Relaxed point defects in KGe2N3 (Cmc21)

Each is one defect in a periodic cell, named by the atoms that it adds and removes. Nearby atoms may have rearranged, and its site needn't be the most stable one. Unless it was free, the lattice is the bulk crystal's, which may come from another functional.

One interstitial K atom (Ge24K13N36, charge +1), loosely relaxed in r2SCAN:
73
Lattice="-9.9975 0 0 -4.9988 8.9303 0 0 0 -10.523" pbc="T T T"
N -2.555 2.342 -8.963
N -7.657 5.285 -8.961
N -12.494 5.359 -9.034
N -12.534 8.267 -9.04
N -7.452 8.278 -8.961
N -7.441 2.339 -8.925
K -10.184 4.468 -8.581
N -9.988 0.877 -8.442
N -4.986 4.179 -8.278
Ge -8.223 0.779 -8.155
K -4.985 0.942 -8.196
K -5.016 6.897 -8.169
N -10.024 7.13 -8.237
Ge -1.739 0.854 -8.106
Ge -6.714 3.886 -8.08
Ge -3.25 3.869 -8.105
Ge -11.782 6.859 -8.108
Ge -8.269 6.852 -8.085
K -9.422 2.818 -6.93
N -2.349 0.74 -6.333
N -7.692 0.773 -6.331
N -2.574 3.694 -6.347
N -7.204 3.797 -6.251
N -12.399 6.684 -6.34
N -7.621 6.69 -6.329
N -4.986 1.761 -5.618
N -9.968 4.828 -5.607
K -4.929 5.119 -5.555
N -5.014 7.83 -5.551
K -10.005 8.027 -5.57
Ge -3.256 2.153 -5.464
Ge -11.723 5.137 -5.462
Ge -13.26 8.118 -5.457
Ge -6.77 8.097 -5.452
Ge -6.708 2.161 -5.435
Ge -8.216 5.172 -5.414
K -10.205 1.676 -4.924
N -7.466 2.324 -3.709
N -2.586 2.3 -3.695
N -12.383 5.287 -3.717
N -7.627 5.311 -3.658
N -12.62 8.293 -3.709
N -7.403 8.28 -3.691
N -5.015 4.135 -3.043
N -10.016 7.215 -3.027
K -5.025 0.973 -2.9
K -10.004 3.909 -2.918
Ge -11.748 6.851 -2.861
K -5.017 6.883 -2.9
Ge -8.258 0.868 -2.762
Ge -3.268 3.848 -2.848
Ge -6.762 3.857 -2.829
Ge -8.288 6.856 -2.812
Ge -1.801 0.846 -2.721
N -10.025 1.069 -2.579
N -7.417 3.704 -1.069
N -2.625 3.691 -1.092
N -12.456 6.702 -1.142
N -7.626 6.703 -1.069
N -7.591 0.721 -1.033
N -2.464 0.703 -1.01
N -10.038 4.961 -0.511
N -5.023 1.864 -0.318
K -5.018 5.022 -0.316
Ge -11.813 5.188 -0.293
N -5.029 7.658 -0.315
K -10.036 8.064 -0.297
K -10.022 2.191 -0.216
Ge -6.765 2.178 -0.165
Ge -3.279 2.173 -0.174
Ge -8.269 5.167 -0.243
Ge -13.313 8.108 -0.227
Ge -6.744 8.106 -0.168

One interstitial Ge atom (Ge25K12N36, charge +4), loosely relaxed in r2SCAN:
73
Lattice="-9.9975 0 0 -4.9988 8.9303 0 0 0 -10.523" pbc="T T T"
N -10.013 1.01 -8.886
N -7.393 2.298 -8.911
N -2.649 2.29 -8.905
N -12.358 5.24 -8.904
N -7.664 5.24 -8.905
N -12.616 8.163 -8.867
N -7.412 8.164 -8.869
N -5.013 4.157 -8.301
K -5.018 0.903 -8.158
N -10.012 7.16 -8.18
Ge -8.264 0.841 -8.147
Ge -1.766 0.84 -8.147
K -5.016 6.824 -8.068
Ge -6.737 3.836 -8.032
Ge -3.29 3.835 -8.03
Ge -11.716 6.757 -7.984
Ge -8.309 6.755 -7.983
K -10.014 3.845 -7.941
N -7.761 0.747 -6.346
N -2.261 0.747 -6.344
N -7.386 3.683 -6.284
N -2.637 3.682 -6.283
N -7.626 6.643 -6.252
N -12.387 6.648 -6.249
N -5.011 1.762 -5.614
Ge -6.757 2.124 -5.463
Ge -3.265 2.124 -5.462
N -10.01 4.74 -5.518
K -5.01 5.048 -5.503
N -5.011 7.831 -5.539
K -10.004 8.009 -5.53
Ge -11.753 5.095 -5.396
Ge -8.266 5.094 -5.396
Ge -13.264 8.093 -5.437
Ge -6.754 8.093 -5.436
K -10.006 2.032 -5.335
N -7.46 2.28 -3.675
N -2.557 2.28 -3.676
N -12.394 5.255 -3.645
N -7.63 5.251 -3.645
N -12.651 8.249 -3.645
N -7.37 8.252 -3.645
K -5.013 0.973 -2.979
N -5.01 4.072 -2.954
N -10.008 7.251 -2.967
K -10.009 3.927 -2.906
K -5.015 6.794 -2.922
Ge -8.194 0.844 -2.755
Ge -1.827 0.844 -2.754
Ge -6.764 3.824 -2.784
Ge -3.258 3.822 -2.784
Ge -11.723 6.796 -2.831
Ge -8.295 6.794 -2.831
N -10.009 1.118 -2.34
N -12.468 6.57 -1.109
N -7.545 6.563 -1.111
N -7.451 3.636 -1.024
N -2.576 3.634 -1.02
N -7.893 0.702 -0.835
N -2.137 0.701 -0.838
Ge -10.012 0.587 -0.495
N -10.011 5.323 -0.466
N -5.015 1.723 -0.406
K -5.009 5.007 -0.3
N -5.013 7.716 -0.308
Ge -8.248 5.137 -0.15
K -10.005 8.006 -0.241
Ge -6.736 2.146 -0.117
Ge -3.293 2.141 -0.116
K -10.013 2.975 -0.096
Ge -11.773 5.14 -0.15
Ge -13.121 7.864 -0.063
Ge -6.9 7.86 -0.062

One interstitial Ge atom (Ge25K12N36, charge +2), loosely relaxed in r2SCAN:
73
Lattice="-9.9975 0 0 -4.9988 8.9303 0 0 0 -10.523" pbc="T T T"
N -2.572 2.318 -8.953
N -12.327 5.292 -8.984
N -7.664 5.279 -8.967
N -12.487 8.291 -9.026
N -7.504 8.302 -8.987
N -7.421 2.322 -8.934
Ge -10.083 4.933 -8.798
N -9.99 0.69 -8.485
N -4.978 4.192 -8.293
N -10.008 6.821 -8.309
K -4.988 0.881 -8.206
K -5.01 6.874 -8.155
Ge -8.24 0.803 -8.132
Ge -1.731 0.845 -8.108
Ge -3.239 3.838 -8.082
Ge -6.715 3.852 -8.079
Ge -11.833 6.884 -8.065
Ge -8.18 6.868 -8.067
K -9.732 2.891 -7.155
N -7.719 0.772 -6.328
N -2.302 0.757 -6.325
N -7.294 3.746 -6.295
N -2.62 3.702 -6.321
N -12.361 6.703 -6.31
N -7.645 6.703 -6.308
N -4.999 1.746 -5.654
Ge -6.731 2.148 -5.456
Ge -3.264 2.142 -5.462
K -4.968 5.08 -5.546
N -5.008 7.77 -5.547
K -9.997 8.004 -5.518
N -9.984 4.764 -5.439
Ge -11.726 5.116 -5.449
Ge -8.242 5.132 -5.429
Ge -13.274 8.127 -5.441
Ge -6.741 8.117 -5.439
K -10.088 1.839 -4.919
N -7.445 2.312 -3.711
N -2.581 2.298 -3.702
N -12.408 5.296 -3.712
N -7.592 5.307 -3.688
N -12.606 8.301 -3.705
N -7.406 8.293 -3.696
N -5.006 4.12 -3.016
K -5.013 0.956 -2.907
Ge -6.751 3.843 -2.855
Ge -3.262 3.838 -2.863
Ge -11.756 6.85 -2.868
K -5.009 6.867 -2.905
N -10.007 7.152 -2.946
Ge -8.249 0.872 -2.756
K -9.999 3.972 -2.788
Ge -8.259 6.85 -2.843
Ge -1.776 0.86 -2.74
N -10.01 1.107 -2.561
N -7.436 3.679 -1.093
N -2.585 3.676 -1.102
N -12.447 6.709 -1.131
N -7.591 6.707 -1.096
N -7.577 0.707 -1.031
N -2.441 0.701 -1.02
N -5.009 1.877 -0.327
K -5.009 4.982 -0.337
Ge -11.867 5.184 -0.308
Ge -8.162 5.174 -0.271
N -5.014 7.607 -0.31
K -10.015 8.068 -0.306
Ge -6.755 2.157 -0.168
Ge -3.262 2.153 -0.171
N -10.018 5.069 -0.195
Ge -13.311 8.12 -0.21
Ge -6.716 8.117 -0.18
K -10.01 2.229 -0.144

One interstitial Ge atom (Ge25K12N36, charge +3, atomic moments summing to 0.8 μB), loosely relaxed in r2SCAN:
73
Lattice="-9.9975 0 0 -4.9988 8.9303 0 0 0 -10.523" pbc="T T T"
N -12.504 8.29 -9.015
N -7.493 8.301 -8.992
N -7.419 2.318 -8.931
N -2.567 2.322 -8.944
N -12.199 5.247 -8.922
N -7.803 5.231 -8.911
Ge -10.049 5.138 -8.835
N -9.994 0.699 -8.48
N -4.984 4.243 -8.317
N -10.006 6.906 -8.261
K -4.99 0.871 -8.2
Ge -8.246 0.811 -8.112
Ge -1.736 0.841 -8.096
Ge -6.712 3.832 -8.061
Ge -3.256 3.825 -8.062
K -5.009 6.9 -8.136
Ge -11.863 6.918 -8.022
Ge -8.148 6.907 -8.028
K -9.826 2.981 -7.345
N -2.312 0.748 -6.32
N -7.711 0.761 -6.32
N -7.324 3.722 -6.299
N -2.627 3.697 -6.311
N -12.382 6.702 -6.287
N -7.62 6.698 -6.291
N -5.001 1.752 -5.672
N -9.992 4.803 -5.587
Ge -6.731 2.138 -5.45
Ge -3.269 2.134 -5.453
K -4.981 5.084 -5.543
N -5.006 7.773 -5.541
K -9.997 8.001 -5.474
Ge -11.741 5.115 -5.442
Ge -8.242 5.123 -5.433
Ge -13.279 8.134 -5.418
Ge -6.733 8.126 -5.418
K -10.048 1.91 -5.014
N -7.432 2.3 -3.705
N -2.583 2.293 -3.702
N -12.39 5.28 -3.699
N -7.614 5.285 -3.685
N -12.594 8.29 -3.69
N -7.416 8.286 -3.685
N -5.005 4.132 -3.019
K -5.006 0.936 -2.906
Ge -6.745 3.829 -2.86
Ge -3.266 3.826 -2.865
Ge -11.759 6.836 -2.852
K -5.007 6.869 -2.907
N -10.006 7.098 -2.9
Ge -8.247 0.867 -2.762
Ge -1.766 0.86 -2.755
K -10.001 3.965 -2.828
Ge -8.253 6.837 -2.838
N -10.005 1.125 -2.647
N -7.426 3.663 -1.091
N -2.586 3.661 -1.097
N -12.432 6.695 -1.101
N -7.593 6.694 -1.081
N -7.59 0.703 -1.027
N -2.418 0.702 -1.022
K -5.005 4.976 -0.368
N -5.004 1.867 -0.324
Ge -11.881 5.156 -0.301
Ge -8.135 5.15 -0.278
N -5.01 7.6 -0.309
K -10.009 8.075 -0.306
Ge -6.748 2.139 -0.164
Ge -3.258 2.137 -0.166
K -10.006 2.184 -0.195
N -10.009 5 -0.161
Ge -13.309 8.117 -0.205
Ge -6.709 8.116 -0.187

N in place of one K atom (Ge24K11N37, charge +2), loosely relaxed in r2SCAN:
72
Lattice="-9.9975 0 0 -4.9988 8.9303 0 0 0 -10.523" pbc="T T T"
N -7.373 2.299 -8.923
N -2.627 2.296 -8.921
N -12.386 5.285 -8.94
N -7.608 5.283 -8.936
N -12.591 8.275 -8.927
N -7.406 8.275 -8.925
N -9.996 1.18 -8.292
K -5.001 0.897 -8.167
N -4.997 4.239 -8.223
K -5.001 6.928 -8.189
Ge -6.723 3.844 -8.121
Ge -3.272 3.844 -8.12
K -9.999 3.902 -8.106
Ge -11.757 6.826 -8.087
Ge -8.243 6.824 -8.088
N -10 7.031 -8.065
Ge -8.27 0.887 -8.043
Ge -1.726 0.887 -8.046
N -7.586 0.716 -6.303
N -2.406 0.722 -6.306
N -7.359 3.709 -6.323
N -2.636 3.708 -6.321
N -12.383 6.734 -6.288
N -7.618 6.734 -6.287
N -4.998 1.925 -5.652
K -4.994 4.996 -5.567
N -5.001 7.656 -5.586
N -10.002 2.059 -5.457
K -9.997 8.131 -5.545
Ge -6.752 2.129 -5.404
Ge -3.242 2.127 -5.402
N -9.986 3.182 -5.446
Ge -12.149 5.184 -5.408
Ge -7.84 5.182 -5.408
Ge -13.31 8.193 -5.396
Ge -6.689 8.196 -5.396
N -12.618 8.271 -3.659
N -7.385 8.276 -3.661
N -7.325 2.288 -3.637
N -2.668 2.287 -3.636
N -12.376 5.259 -3.63
N -7.622 5.257 -3.63
N -9.998 7.01 -3.115
N -9.996 1.209 -2.975
N -4.998 4.246 -3.001
K -4.999 0.867 -2.892
K -9.999 3.899 -2.867
K -5.002 6.923 -2.875
Ge -8.266 0.888 -2.782
Ge -1.729 0.888 -2.785
Ge -11.738 6.859 -2.784
Ge -8.258 6.859 -2.783
Ge -6.702 3.801 -2.749
Ge -3.296 3.799 -2.75
N -7.614 0.71 -1.032
N -2.376 0.711 -1.032
N -7.373 3.689 -1.019
N -2.621 3.682 -1.02
N -12.358 6.68 -1.034
N -7.632 6.68 -1.035
N -4.998 1.799 -0.36
K -9.993 2.086 -0.273
N -9.996 4.786 -0.307
K -4.995 5.07 -0.274
N -4.997 7.752 -0.332
Ge -6.736 2.13 -0.162
Ge -3.259 2.125 -0.161
Ge -11.732 5.12 -0.174
Ge -8.259 5.122 -0.171
K -9.993 8.008 -0.215
Ge -13.261 8.109 -0.162
Ge -6.73 8.109 -0.159

N in place of one K atom (Ge24K11N37, charge +4), loosely relaxed in r2SCAN:
72
Lattice="-9.9975 0 0 -4.9988 8.9303 0 0 0 -10.523" pbc="T T T"
N -7.366 2.317 -8.934
N -2.634 2.312 -8.93
N -12.397 5.305 -8.946
N -7.599 5.304 -8.945
N -12.594 8.29 -8.947
N -7.402 8.288 -8.945
N -9.996 1.178 -8.327
K -5 0.904 -8.177
N -4.998 4.248 -8.214
K -5 6.951 -8.193
Ge -8.275 0.905 -8.065
Ge -1.721 0.903 -8.067
Ge -6.729 3.865 -8.128
Ge -3.269 3.864 -8.128
Ge -11.752 6.84 -8.107
Ge -8.245 6.837 -8.103
N -9.998 7.034 -8.059
K -10 3.877 -7.971
N -7.591 0.737 -6.322
N -2.398 0.74 -6.322
N -7.401 3.718 -6.333
N -2.6 3.718 -6.331
N -12.393 6.739 -6.311
N -7.605 6.737 -6.306
N -4.998 1.928 -5.64
K -4.996 5.04 -5.588
N -5 7.726 -5.559
K -9.996 8.133 -5.572
Ge -3.244 2.15 -5.454
Ge -6.751 2.154 -5.454
Ge -13.287 8.192 -5.451
Ge -12.129 5.199 -5.423
Ge -7.868 5.197 -5.421
Ge -6.708 8.194 -5.446
N -10.005 2.428 -5.318
N -9.995 1.79 -4.377
N -7.345 2.328 -3.67
N -2.652 2.329 -3.67
N -12.617 8.249 -3.682
N -7.386 8.254 -3.679
N -12.376 5.272 -3.643
N -7.617 5.267 -3.643
N -9.993 1.176 -3.289
N -9.999 7.012 -3.136
N -4.996 4.226 -3.039
K -5.001 0.883 -2.945
K -9.998 4.032 -2.862
K -5 6.879 -2.923
Ge -8.007 0.866 -2.795
Ge -1.99 0.869 -2.795
Ge -11.729 6.843 -2.775
Ge -8.268 6.838 -2.777
Ge -6.697 3.839 -2.749
Ge -3.297 3.84 -2.747
N -7.65 0.752 -1.029
N -2.34 0.751 -1.027
N -7.377 3.705 -1.031
N -2.617 3.701 -1.03
N -12.354 6.69 -1.036
N -7.634 6.688 -1.039
N -4.997 7.861 -0.473
N -4.997 1.79 -0.424
K -9.992 2.116 -0.276
N -9.997 4.794 -0.317
K -4.995 5.13 -0.272
Ge -6.716 2.174 -0.155
Ge -3.276 2.171 -0.154
Ge -11.727 5.13 -0.159
Ge -8.265 5.13 -0.159
K -9.994 8.01 -0.203
Ge -13.264 8.104 -0.166
Ge -6.726 8.103 -0.161

N in place of one K atom (Ge24K11N37, charge -2), loosely relaxed in r2SCAN:
72
Lattice="-9.9975 0 0 -4.9988 8.9303 0 0 0 -10.523" pbc="T T T"
N -7.401 2.258 -8.911
N -2.601 2.253 -8.913
N -12.35 5.238 -8.9
N -7.651 5.235 -8.895
N -12.605 8.196 -8.902
N -7.391 8.196 -8.901
N -9.997 0.943 -8.361
N -4.998 4.12 -8.303
N -9.999 7.289 -8.295
K -5.002 0.969 -8.134
K -10 3.601 -8.091
Ge -6.74 3.817 -8.052
Ge -3.257 3.814 -8.054
K -5 6.849 -8.127
Ge -8.264 0.803 -8.019
Ge -1.734 0.803 -8.022
Ge -11.695 6.771 -7.988
Ge -8.305 6.769 -7.985
N -7.591 0.658 -6.285
N -2.399 0.66 -6.285
N -7.302 3.677 -6.29
N -2.687 3.674 -6.295
N -10 5.394 -6.329
N -12.424 6.593 -6.263
N -7.575 6.597 -6.26
N -4.997 1.818 -5.562
K -4.995 5.012 -5.532
N -4.997 7.68 -5.544
K -9.997 8.049 -5.526
Ge -6.766 2.114 -5.419
Ge -3.227 2.112 -5.42
Ge -11.612 4.971 -5.438
Ge -8.383 4.97 -5.435
Ge -13.264 8.051 -5.425
Ge -6.727 8.052 -5.425
N -9.994 3.883 -5.321
N -12.321 5.216 -3.662
N -7.675 5.213 -3.66
N -12.609 8.209 -3.658
N -7.387 8.211 -3.657
N -7.321 2.242 -3.622
N -2.674 2.239 -3.622
N -9.998 7.119 -2.983
K -5 0.893 -2.903
N -9.995 1.098 -2.901
N -4.997 4.197 -2.936
K -5.001 6.884 -2.899
Ge -8.255 0.824 -2.802
Ge -1.739 0.825 -2.803
K -10 3.74 -2.81
Ge -6.743 3.82 -2.787
Ge -3.252 3.817 -2.79
Ge -11.737 6.769 -2.799
Ge -8.259 6.768 -2.799
N -7.621 0.666 -1.019
N -2.371 0.667 -1.02
N -7.37 3.657 -1.01
N -2.623 3.654 -1.012
N -12.366 6.626 -1.023
N -7.627 6.625 -1.023
N -4.999 1.772 -0.336
K -9.995 2.021 -0.265
N -9.996 4.729 -0.306
K -4.996 5.012 -0.279
N -4.999 7.675 -0.341
K -9.995 8.007 -0.293
Ge -6.746 2.097 -0.146
Ge -3.251 2.095 -0.15
Ge -11.73 5.085 -0.135
Ge -8.261 5.084 -0.134
Ge -13.258 8.049 -0.129
Ge -6.736 8.048 -0.127

N in place of one K atom (Ge24K11N37, charge -4), loosely relaxed in r2SCAN:
72
Lattice="-9.9975 0 0 -4.9988 8.9303 0 0 0 -10.523" pbc="T T T"
N -12.607 8.197 -9.07
N -7.439 2.314 -8.989
N -2.594 2.284 -8.92
N -12.345 5.241 -8.939
N -7.662 5.267 -8.898
N -7.398 8.25 -8.911
N -9.972 1.042 -8.253
N -10.022 7.16 -8.305
N -5.011 4.155 -8.247
Ge -8.203 0.789 -8.13
K -4.996 0.958 -8.135
Ge -6.763 3.814 -8.056
Ge -3.257 3.838 -8.055
K -4.982 6.877 -8.132
Ge -1.719 0.848 -8.01
K -9.996 3.73 -7.97
Ge -11.774 6.839 -8.04
Ge -8.295 6.824 -8.04
N -7.193 0.447 -6.653
N -2.461 0.693 -6.304
N -7.407 3.692 -6.313
N -2.648 3.658 -6.301
N -12.488 6.64 -6.339
N -7.669 6.685 -6.284
N -5.125 1.911 -5.55
N -10.021 4.919 -5.642
N -5.045 7.595 -5.603
K -5.031 4.954 -5.511
Ge -11.779 5.143 -5.49
K -10.088 8.039 -5.539
Ge -7.067 2.028 -5.391
Ge -3.363 2.126 -5.421
Ge -8.277 5.11 -5.446
Ge -6.741 8.114 -5.432
Ge -13.431 8.468 -5.444
N -8.82 1.328 -4.906
N -12.281 5.213 -3.678
N -7.635 5.286 -3.664
N -12.628 8.232 -3.694
N -7.43 8.276 -3.676
N -2.692 2.29 -3.647
N -7.102 2.37 -3.454
K -9.973 3.657 -3.166
Ge -8.378 0.991 -3.072
N -10.014 7.18 -2.954
K -5.026 0.905 -2.89
N -4.93 4.419 -2.865
Ge -11.765 6.822 -2.857
K -5.002 7.029 -2.896
Ge -1.774 0.882 -2.782
Ge -3.238 3.872 -2.789
Ge -8.286 6.825 -2.805
Ge -6.652 3.938 -2.734
N -10.064 0.979 -2.383
N -7.63 0.718 -1.122
N -12.409 6.632 -1.09
N -2.5 0.667 -1.029
N -2.594 3.657 -1.027
N -7.311 3.771 -0.978
N -7.656 6.682 -1.026
N -9.997 4.78 -0.445
N -5.021 1.859 -0.309
Ge -13.289 8.12 -0.275
K -10.053 8.066 -0.293
Ge -6.791 2.123 -0.225
Ge -3.272 2.128 -0.153
K -4.956 5.039 -0.226
Ge -11.731 5.12 -0.185
N -5.029 7.653 -0.237
Ge -6.749 8.103 -0.159
K -10.007 2.144 -0.145
Ge -8.271 5.134 -0.149

N in place of one K atom (Ge24K11N37, charge -1, atomic moments summing to 0.7 μB), loosely relaxed in r2SCAN:
72
Lattice="-9.9975 0 0 -4.9988 8.9303 0 0 0 -10.523" pbc="T T T"
N -7.367 2.247 -8.91
N -2.604 2.235 -8.909
N -12.327 5.221 -8.908
N -7.661 5.199 -8.884
N -12.596 8.226 -8.931
N -7.388 8.193 -8.891
N -9.989 1.058 -8.359
N -4.963 4.168 -8.381
N -10.01 7.153 -8.239
K -4.984 0.887 -8.132
K -10.023 3.753 -8.081
Ge -6.675 3.787 -8.089
Ge -3.255 3.791 -8.086
K -4.996 6.864 -8.142
Ge -8.265 0.832 -8.032
Ge -1.711 0.813 -8.022
Ge -11.75 6.791 -8.04
Ge -8.283 6.757 -8.019
N -12.598 6.68 -6.364
N -7.626 0.687 -6.286
N -2.378 0.655 -6.291
N -7.028 3.642 -6.286
N -2.718 3.63 -6.297
N -7.62 6.596 -6.263
N -10.29 5.352 -5.696
N -9.602 4.169 -5.561
N -4.962 1.659 -5.536
K -4.963 5.042 -5.518
Ge -12.048 5.143 -5.462
N -5.055 7.667 -5.547
K -10.038 7.963 -5.494
Ge -6.695 2.057 -5.4
Ge -3.231 2.063 -5.398
Ge -7.98 4.967 -5.415
Ge -13.349 8.132 -5.424
Ge -6.766 8.071 -5.395
N -12.62 8.211 -3.678
N -7.335 2.243 -3.637
N -2.637 2.245 -3.625
N -12.464 5.241 -3.644
N -7.552 5.239 -3.618
N -7.424 8.217 -3.64
N -9.996 1.117 -2.971
K -10.031 3.783 -3.033
N -5.002 4.129 -2.966
K -4.989 0.853 -2.875
K -5.017 6.847 -2.888
N -10.011 7.085 -2.918
Ge -8.262 0.829 -2.809
Ge -1.731 0.822 -2.793
Ge -6.73 3.777 -2.753
Ge -3.276 3.776 -2.763
Ge -11.759 6.772 -2.793
Ge -8.268 6.763 -2.774
N -7.62 0.664 -1.036
N -2.369 0.661 -1.016
N -7.359 3.637 -0.994
N -2.626 3.639 -1.006
N -12.386 6.618 -1.022
N -7.623 6.614 -1.004
N -9.995 4.715 -0.384
N -4.993 1.737 -0.327
K -9.993 2.042 -0.305
K -4.988 5.037 -0.322
N -5.003 7.697 -0.337
K -10.002 7.979 -0.257
Ge -11.723 5.074 -0.155
Ge -13.263 8.059 -0.151
Ge -6.733 2.077 -0.147
Ge -3.252 2.081 -0.144
Ge -8.265 5.062 -0.14
Ge -6.739 8.049 -0.131

N in place of one K atom (Ge24K11N37, charge -3, atomic moments summing to 0.8 μB), loosely relaxed in r2SCAN:
72
Lattice="-9.9975 0 0 -4.9988 8.9303 0 0 0 -10.523" pbc="T T T"
N -7.441 2.311 -8.982
N -12.615 8.224 -9.033
N -2.617 2.285 -8.913
N -12.356 5.247 -8.923
N -7.674 5.269 -8.897
N -7.405 8.251 -8.916
N -9.999 1.059 -8.278
N -5.023 4.161 -8.255
N -10.035 7.177 -8.285
K -4.999 6.88 -8.157
Ge -8.245 0.818 -8.116
K -5.022 0.965 -8.128
Ge -6.771 3.823 -8.06
Ge -3.274 3.839 -8.052
Ge -1.742 0.855 -8.011
K -10.01 3.74 -7.988
Ge -11.78 6.837 -8.041
Ge -8.307 6.828 -8.041
N -7.277 0.506 -6.571
N -2.457 0.696 -6.295
N -7.415 3.699 -6.311
N -2.662 3.678 -6.296
N -12.482 6.664 -6.319
N -7.69 6.688 -6.283
N -5.109 1.914 -5.555
N -10.031 4.902 -5.64
N -5.066 7.551 -5.614
K -5.041 4.939 -5.512
Ge -11.782 5.142 -5.472
K -10.082 8.048 -5.529
Ge -7.001 2.086 -5.376
Ge -3.344 2.136 -5.421
Ge -8.29 5.118 -5.441
Ge -6.75 8.104 -5.435
Ge -13.42 8.314 -5.431
N -8.816 1.252 -4.975
N -12.282 5.215 -3.662
N -7.634 5.278 -3.663
N -12.611 8.197 -3.685
N -7.417 8.267 -3.672
N -2.693 2.292 -3.645
N -7.121 2.369 -3.476
K -9.965 3.702 -3.134
Ge -8.288 0.938 -3.047
K -5.008 0.91 -2.892
N -4.933 4.402 -2.868
K -5.002 7.013 -2.897
N -10 7.182 -2.946
Ge -1.779 0.882 -2.807
Ge -3.239 3.87 -2.779
Ge -11.74 6.801 -2.826
Ge -8.274 6.819 -2.799
Ge -6.653 3.939 -2.73
N -10.035 1.055 -2.571
N -7.627 0.719 -1.131
N -12.393 6.64 -1.062
N -2.44 0.693 -1.034
N -2.605 3.666 -1.015
N -7.313 3.762 -0.979
N -7.644 6.678 -1.021
N -9.999 4.766 -0.43
N -5.016 1.83 -0.318
N -5.019 7.699 -0.281
Ge -13.273 8.122 -0.255
K -10.034 8.054 -0.284
K -10.001 2.107 -0.21
Ge -6.779 2.126 -0.217
Ge -3.27 2.13 -0.153
Ge -11.729 5.114 -0.167
K -4.961 5.061 -0.233
Ge -6.747 8.105 -0.157
Ge -8.274 5.129 -0.147

N in place of one Ge atom (Ge23K12N37, charge +1), loosely relaxed in r2SCAN:
72
Lattice="-9.9975 0 0 -4.9988 8.9303 0 0 0 -10.523" pbc="T T T"
N -7.624 5.295 -8.959
N -7.46 8.299 -9.033
N -7.396 2.345 -8.85
N -2.646 2.311 -8.93
N -12.432 5.278 -8.915
N -12.634 8.252 -8.889
N -10.01 1.232 -8.208
N -9.991 7.067 -8.199
K -5.024 0.902 -8.146
Ge -1.761 0.863 -8.095
Ge -3.303 3.841 -8.067
K -10.01 3.983 -8.095
N -5.049 4.198 -8.092
Ge -11.73 6.82 -8.075
K -5.044 6.925 -8.132
Ge -8.274 0.879 -8.034
Ge -6.809 3.924 -7.983
Ge -8.206 6.848 -8.028
N -7.433 6.699 -6.421
N -7.584 0.73 -6.285
N -2.341 0.766 -6.315
N -2.583 3.69 -6.297
N -12.323 6.711 -6.262
N -7.376 3.749 -6.019
N -4.98 1.788 -5.603
K -9.88 7.947 -5.555
K -9.996 2.056 -5.519
N -9.425 4.76 -5.458
K -5.205 5.159 -5.498
N -4.939 7.846 -5.537
Ge -6.72 8.083 -5.53
Ge -3.249 2.11 -5.415
Ge -12.09 5.164 -5.378
Ge -13.225 8.162 -5.372
Ge -6.706 2.099 -5.344
N -8.289 4.551 -5.13
N -7.661 5.045 -3.905
N -2.609 2.275 -3.665
N -7.37 8.189 -3.736
N -7.323 2.178 -3.59
N -12.389 5.234 -3.605
N -12.595 8.231 -3.607
N -10.002 1.194 -2.955
N -5.011 4.192 -2.98
N -10 7.043 -3.019
K -4.976 0.828 -2.878
K -10.033 3.884 -2.865
Ge -8.262 6.728 -2.946
K -4.994 6.891 -2.894
Ge -1.743 0.807 -2.824
Ge -6.723 3.739 -2.793
Ge -3.299 3.77 -2.755
Ge -11.734 6.814 -2.75
Ge -8.275 0.821 -2.721
N -7.59 6.576 -1.17
N -2.422 0.681 -1.082
N -7.647 0.694 -0.96
N -7.414 3.653 -1.049
N -2.642 3.659 -1.015
N -12.375 6.655 -1.003
N -5.032 1.801 -0.329
N -10.022 4.754 -0.315
N -5.019 7.73 -0.336
K -9.968 7.99 -0.258
K -10.036 2.056 -0.25
Ge -3.282 2.101 -0.164
K -5.035 5.026 -0.226
Ge -8.276 5.099 -0.191
Ge -6.768 8.059 -0.231
Ge -6.767 2.14 -0.114
Ge -11.758 5.094 -0.147
Ge -13.284 8.074 -0.123

N in place of one Ge atom (Ge23K12N37, charge +3, atomic moments summing to 1.4 μB), loosely relaxed in r2SCAN:
72
Lattice="-9.9975 0 0 -4.9988 8.9303 0 0 0 -10.523" pbc="T T T"
N -7.374 2.275 -8.917
N -2.621 2.306 -8.906
N -12.399 5.281 -8.931
N -7.648 5.271 -8.943
N -12.583 8.259 -8.909
N -7.407 8.294 -8.94
Ge -6.702 3.854 -8.253
K -4.995 0.871 -8.156
N -9.995 1.221 -8.15
K -10.056 3.924 -8.236
Ge -3.269 3.841 -8.089
N -5.006 4.251 -8.113
Ge -11.735 6.81 -8.074
Ge -8.211 6.84 -8.067
K -4.98 6.934 -8.136
N -9.98 7.042 -8.08
Ge -8.26 0.861 -8.045
Ge -1.747 0.875 -8.042
N -7.379 6.706 -6.407
N -7.637 0.718 -6.268
N -2.371 0.754 -6.269
N -7.498 3.627 -6.339
N -2.612 3.679 -6.3
N -12.376 6.724 -6.282
N -8.453 4.268 -5.953
N -5.003 1.87 -5.682
N -9.401 4.835 -5.623
K -10.054 2.046 -5.489
K -5.377 5.057 -5.492
N -4.997 7.749 -5.498
K -9.9 7.963 -5.508
Ge -3.259 2.123 -5.381
Ge -12.29 5.185 -5.383
Ge -13.272 8.142 -5.376
Ge -6.739 8.141 -5.396
Ge -6.693 1.949 -5.275
N -7.411 8.267 -3.655
N -7.401 2.298 -3.62
N -2.612 2.303 -3.649
N -12.39 5.265 -3.605
N -7.448 5.309 -3.571
N -12.581 8.272 -3.645
N -10.004 1.215 -2.977
N -4.996 4.111 -3.015
N -9.979 7.01 -3.04
K -9.962 3.95 -2.942
K -4.991 6.877 -2.852
K -4.964 0.853 -2.824
Ge -1.74 0.861 -2.77
Ge -8.228 6.813 -2.77
Ge -11.719 6.851 -2.756
Ge -8.284 0.854 -2.744
Ge -6.724 3.813 -2.708
Ge -3.275 3.793 -2.733
N -7.603 0.682 -1.018
N -2.378 0.711 -1.026
N -7.36 3.666 -0.97
N -2.632 3.673 -1.002
N -12.375 6.664 -1.022
N -7.635 6.686 -0.998
N -10.008 4.76 -0.358
N -4.992 1.788 -0.299
K -9.991 2.057 -0.257
K -4.983 5.08 -0.261
N -4.996 7.766 -0.301
Ge -6.73 2.1 -0.16
Ge -11.74 5.111 -0.176
Ge -8.275 5.121 -0.185
K -9.987 7.995 -0.206
Ge -6.733 8.108 -0.154
Ge -3.254 2.117 -0.145
Ge -13.258 8.087 -0.144
